Relaxed crystal structures

La2Ni4CuSb3 (P-4m2), relaxed in r2SCAN:
{"group": "P-4m2", "cell": {"a": 4.381, "c": 9.965}, "sites": [["La", "2g", 0, 0.5, 0.2482], ["Ni", "1a", 0, 0, 0], ["Ni", "1b", 0.5, 0.5, 0], ["Ni", "2g", 0, 0.5, 0.6169], ["Cu", "1c", 0.5, 0.5, 0.5], ["Sb", "1d", 0, 0, 0.5], ["Sb", "2g", 0, 0.5, 0.8694]]}

YCuSb2 (P4/nmm), relaxed in PBEsol:
{"group": "P4/nmm", "origin": 2, "cell": {"a": 4.249, "c": 9.704}, "sites": [["Y", "2c", 0.25, 0.25, 0.2484], ["Cu", "2a", 0.75, 0.25, 0], ["Sb", "2b", 0.75, 0.25, 0.5], ["Sb", "2c", 0.25, 0.25, 0.8388]]}

Sc4CSb2 (I4/mmm), relaxed in PBEsol:
{"group": "I4/mmm", "cell": {"a": 4.4, "c": 14.651}, "sites": [["Sc", "4c", 0, 0.5, 0], ["Sc", "4e", 0, 0, 0.1541], ["C", "2a", 0, 0, 0], ["Sb", "4e", 0, 0, 0.3553]]}
